Relaxed surfaces of Te6Si2Ba3 (R-3c)

Miller indices refer to the conventional cell with roughly a = 13.1 Å, c = 17.5 Å. A slab's termination, or an adsorbate's site, needn't be the most stable one. Unless it was free, the lattice is the bulk crystal's, which may come from another functional.

A (01-12) slab (12 Ba, 8 Si and 24 Te atoms), relaxed in r2SCAN:
44
Lattice="9.5477 0 0 0 13.2007 0 0 0 29.5718" pbc="T T F"
Ba 6.759 8.132 8.508
Te 8.442 5.06 8.711
Te 3.926 1.724 8.764
Te 0.233 8.996 9.552
Te 5.119 10.886 9.579
Si 0.091 6.598 10.328
Si 4.902 0.092 10.365
Ba 0.934 2.542 10.597
Ba 5.654 3.935 10.835
Te 2.402 5.828 10.976
Te 7.17 0.839 11.252
Te 1.313 12.393 11.568
Te 6.083 7.375 11.755
Ba 2.906 9.266 11.997
Ba 7.709 10.697 12.166
Si 8.41 6.576 12.323
Si 3.556 13.174 12.294
Te 8.397 4.205 13.13
Te 3.473 2.341 13.18
Te 0.006 8.159 13.893
Te 4.68 11.633 13.939
Ba 1.831 5.192 14.736
Ba 6.451 1.408 14.836
Te 3.601 8.168 15.632
Te 8.276 11.642 15.679
Te 9.433 2.395 16.442
Te 4.808 4.259 16.392
Si 9.419 0.024 17.249
Si 4.726 6.627 17.278
Ba 0.573 9.104 17.406
Ba 5.376 10.535 17.575
Te 2.199 12.426 17.817
Te 6.969 7.408 18.004
Te 1.112 5.761 18.32
Te 5.88 0.773 18.596
Ba 2.628 2.665 18.737
Ba 7.347 4.058 18.975
Si 8.191 0.002 19.243
Si 3.379 6.509 19.207
Te 3.163 8.915 19.993
Te 8.049 10.805 20.02
Te 4.355 4.876 20.808
Te 9.387 1.541 20.861
Ba 1.523 11.669 21.063

A (01-12) slab (12 Ba, 8 Si and 24 Te atoms), relaxed in r2SCAN with the first 14 atoms held:
44
Lattice="9.5477 0 0 0 13.2007 0 0 0 28.7285" pbc="T T F"
Ba 2.573 2.555 12.12
Ba 7.347 4.045 12.12
Si 7.998 0 12.278
Si 3.224 6.6 12.278
Te 3.132 8.983 13.057
Te 7.906 10.819 13.057
Te 9.079 1.534 13.943
Te 4.305 5.067 13.943
Ba 6.106 8.09 14.786
Ba 1.332 11.711 14.786
Te 3.133 1.534 15.629
Te 7.907 5.067 15.629
Te 9.08 8.983 16.514
Te 4.306 10.819 16.514
Ba 6.101 1.329 8.432
Ba 1.327 5.271 8.432
Te 3.206 8.183 8.582
Te 7.979 11.618 8.582
Te 9.113 2.446 9.303
Te 4.339 4.155 9.303
Si 4.397 6.62 10.214
Si 9.171 13.181 10.214
Te 6.79 7.283 10.644
Te 2.016 12.518 10.644
Ba 0.464 9.31 10.742
Ba 5.237 10.491 10.742
Te 5.634 0.732 11.643
Te 0.86 5.868 11.643
Si 4.34 0.021 17.265
Si 9.114 6.58 17.265
Te 6.679 0.734 17.628
Te 1.906 5.866 17.628
Ba 0.235 2.677 17.942
Ba 5.009 3.923 17.942
Te 5.551 7.427 18.261
Te 0.777 12.374 18.261
Ba 2.18 9.146 19.013
Ba 6.954 10.655 19.013
Si 7.803 6.629 19.216
Si 3.029 13.172 19.216
Te 2.849 2.26 20.145
Te 7.622 4.341 20.145
Te 8.786 8.289 20.787
Te 4.012 11.512 20.787

A (0001) slab (12 Ba, 8 Si and 24 Te atoms), relaxed in r2SCAN:
44
Lattice="13.2007 0 0 -6.6003 11.4321 0 0 0 25.2495" pbc="T T F"
Te 10.835 0.481 7.892
Te 1.599 1.808 7.892
Te 7.367 9.143 7.892
Si 0 0 8.608
Ba -1.293 3.791 8.582
Ba 3.964 8.417 8.582
Ba -2.671 10.656 8.582
Te 1.539 5.801 8.771
Te -2.346 7.199 8.771
Te 0.807 9.865 8.771
Si 0 7.621 9.621
Te 5.725 1.567 10.77
Te 8.982 4.174 10.77
Te 5.095 5.691 10.77
Si 0 0 10.947
Ba 9.114 0.625 11.136
Ba 2.585 3.227 11.136
Ba 8.102 7.58 11.136
Si 6.6 3.811 11.455
Te -0.797 2.255 11.707
Te 5.046 9.614 11.707
Te -4.248 10.995 11.707
Te 0.797 5.366 13.543
Te -2.352 8.059 13.543
Te 1.555 9.44 13.543
Si 6.6 3.811 13.794
Ba 5.098 0.041 14.114
Ba 10.616 4.395 14.114
Ba 4.087 6.996 14.114
Si 0 7.621 14.302
Te 8.106 1.93 14.48
Te 4.219 3.447 14.48
Te 7.476 6.055 14.48
Si 0 0 15.629
Te 2.346 0.423 16.479
Te 11.661 1.821 16.479
Te 5.793 9.189 16.479
Si 0 7.621 16.642
Ba 1.293 3.83 16.667
Ba -3.93 8.397 16.667
Ba 2.637 10.637 16.667
Te -1.599 5.813 17.357
Te 2.366 7.14 17.357
Te -0.766 9.911 17.357

A (01-15) slab (24 Ba, 16 Si and 48 Te atoms), relaxed in r2SCAN:
88
Lattice="13.2007 0 0 6.6003 19.9025 0 0 0 30.3288" pbc="T T F"
Te 1.723 3.764 7.971
Te 10.898 2.418 8.263
Si 13.235 2.295 9.107
Te 7.431 19.772 9.134
Ba 3.941 1.491 9.286
Te 5.031 8.529 9.621
Te 7.42 0.797 9.76
Ba 17.229 19.279 9.85
Te 8.979 7.004 9.963
Ba 8.056 10.145 9.979
Te 10.883 18.137 10.523
Te 5.792 4.479 10.584
Ba 2.527 5.915 10.641
Si 6.575 6.852 10.747
Te 14.792 16.832 10.949
Te 14.781 12.713 11.133
Ba 9.237 3.606 11.153
Si 13.225 18.808 11.226
Si 13.199 2.915 11.37
Ba 11.955 14.927 11.371
Te 12.416 5.272 11.542
Te 10.819 11.511 11.607
Te 2.372 2.667 12.242
Te 13.97 8.801 12.396
Si 13.24 11.204 12.393
Ba 3.922 10.367 12.546
Te 11.643 1.327 12.578
Ba 8.097 19.165 12.622
Te 18.337 17.142 12.766
Si 6.566 7.311 13.037
Ba 10.654 7.939 13.158
Te 7.382 9.685 13.281
Te 9.032 15.78 13.353
Te 4.185 7.069 13.784
Ba 15.842 14.915 13.865
Te 5.836 13.216 13.977
Si 6.632 15.599 14.041
Te 8.131 5.657 14.082
Ba 5.155 3.707 14.232
Te 8.144 1.73 14.483
Si 13.19 11.807 14.661
Te 12.451 14.201 14.781
Te 4.245 0.338 14.87
Ba 9.204 12.521 14.857
Te 15.556 11.619 15.459
Te 13.951 17.658 15.547
Ba 17.198 19.338 15.472
Si 6.611 0.15 15.668
Te 11.657 10.227 15.846
Ba 14.646 8.25 16.097
Te 11.67 6.3 16.247
Si 6.569 16.26 16.288
Te 7.365 18.644 16.352
Te 2.416 4.887 16.545
Ba 10.559 16.944 16.464
Te 12.419 2.272 17.048
Te 17.369 16.08 16.976
Ba 9.147 4.017 17.171
Si 13.235 4.645 17.291
Te 8.064 14.718 17.563
Ba 5.103 12.694 17.707
Ba 2.678 1.589 17.782
Te 8.158 10.63 17.751
Si 6.561 0.753 17.935
Te 5.831 3.155 17.933
Te 4.228 9.289 18.087
Te 8.982 0.445 18.722
Te 7.385 6.685 18.787
Si 6.602 9.042 18.958
Ba 14.447 16.933 18.957
Si 13.177 13.052 19.103
Ba 10.564 8.351 19.176
Te 11.621 19.146 19.195
Te 11.61 15.027 19.38
Si 13.226 5.105 19.582
Ba 4.073 6.042 19.688
Te 14.009 7.478 19.744
Te 15.518 13.722 19.806
Ba 11.745 1.812 20.35
Te 10.823 4.953 20.366
Ba 9.172 12.58 20.479
Te 12.381 11.16 20.568
Te 1.569 3.428 20.708
Ba 15.86 10.465 21.043
Si 6.566 9.662 21.221
Te 5.77 12.087 21.195
Te 8.903 9.539 22.066
Te 4.878 8.192 22.358

A (10-14) slab (18 Ba, 12 Si and 36 Te atoms), relaxed in r2SCAN with the first 22 atoms held:
66
Lattice="13.2007 0 0 0 16.2916 0 0 0 28.9276" pbc="T T F"
Ba 4.045 1.057 12.901
Te 2.382 8.112 12.873
Ba 9.156 9.203 12.901
Te 10.819 16.258 12.873
Te 7.449 2.077 12.957
Te 5.752 10.223 12.957
Si 0 0.576 13.368
Te 11.667 6.737 13.392
Si 0 8.722 13.368
Te 1.534 14.883 13.392
Ba 1.49 5.062 14.464
Ba 11.711 13.208 14.464
Te 11.667 3.387 15.536
Te 1.534 11.533 15.536
Si 0 1.403 15.56
Si 0 9.549 15.56
Ba 9.156 0.921 16.026
Te 7.449 8.047 15.971
Ba 4.045 9.067 16.026
Te 5.752 16.193 15.971
Te 2.382 2.012 16.054
Te 10.819 10.158 16.054
Te 5.705 5.085 7.902
Te 7.495 13.231 7.902
Ba 8.803 6.098 8.32
Ba 4.397 14.243 8.32
Te 9.046 2.672 8.844
Te 4.155 10.818 8.844
Te 5.195 1.135 9.323
Si 6.599 3.228 9.341
Te 8.005 9.281 9.323
Si 6.602 11.374 9.341
Ba 5.096 7.609 10.503
Ba 8.104 15.755 10.503
Si 6.533 3.956 11.57
Si 6.667 12.102 11.57
Te 8.122 5.934 11.658
Te 5.078 14.079 11.658
Te 0.826 2.404 11.868
Te 12.375 10.55 11.868
Ba 10.609 3.392 12.102
Te 4.208 4.571 12.098
Ba 2.592 11.538 12.102
Te 8.992 12.717 12.098
Te 4.208 5.553 16.829
Ba 10.609 6.732 16.826
Te 8.992 13.699 16.829
Ba 2.592 14.878 16.826
Te 0.826 7.72 17.059
Te 12.375 15.866 17.059
Te 8.122 4.191 17.269
Te 5.078 12.337 17.269
Si 6.533 6.168 17.358
Si 6.667 14.314 17.358
Ba 5.096 2.515 18.425
Ba 8.104 10.661 18.425
Te 8.005 0.843 19.605
Si 6.599 6.896 19.586
Te 5.195 8.989 19.605
Si 6.602 15.042 19.586
Te 9.046 7.452 20.083
Te 4.155 15.598 20.083
Ba 8.803 4.027 20.607
Ba 4.397 12.173 20.607
Te 5.705 5.039 21.026
Te 7.495 13.185 21.026
